Relaxed crystal structures

Hf4TaN4 (I4/m), relaxed in LDA:
{"group": "I4/m", "cell": {"a": 6.935, "c": 4.504}, "sites": [["Hf", "8h", 0.1988, 0.3991, 0], ["Ta", "2a", 0, 0, 0], ["N", "8h", 0.098, 0.7007, 0]]}

Ti4TaN4 (I4/m), relaxed in LDA:
{"group": "I4/m", "cell": {"a": 6.602, "c": 4.215}, "sites": [["Ti", "8h", 0.1916, 0.3971, 0], ["Ta", "2a", 0, 0, 0], ["N", "8h", 0.1017, 0.697, 0]]}

Nd4SmN4 (C2/m), relaxed in r2SCAN:
{"group": "C2/m", "cell": {"a": 12.133, "b": 3.63, "c": 9.02, "beta": 120.22}, "sites": [["Nd", "4i", 0.2044, 0, 0.8115], ["Nd", "4i", 0.3934, 0, 0.616], ["Sm", "2a", 0, 0, 0], ["N", "4i", 0.1966, 0, 0.3016], ["N", "4i", 0.398, 0, 0.0939]]}

Ca4CeN4 (C2/m), relaxed in r2SCAN:
{"group": "C2/m", "cell": {"a": 11.791, "b": 3.59, "c": 8.854, "beta": 121.24}, "sites": [["Ca", "4i", 0.2046, 0, 0.8184], ["Ca", "4i", 0.3752, 0, 0.6203], ["Ce", "2a", 0, 0, 0], ["N", "4i", 0.2117, 0, 0.2953], ["N", "4i", 0.417, 0, 0.1]]}
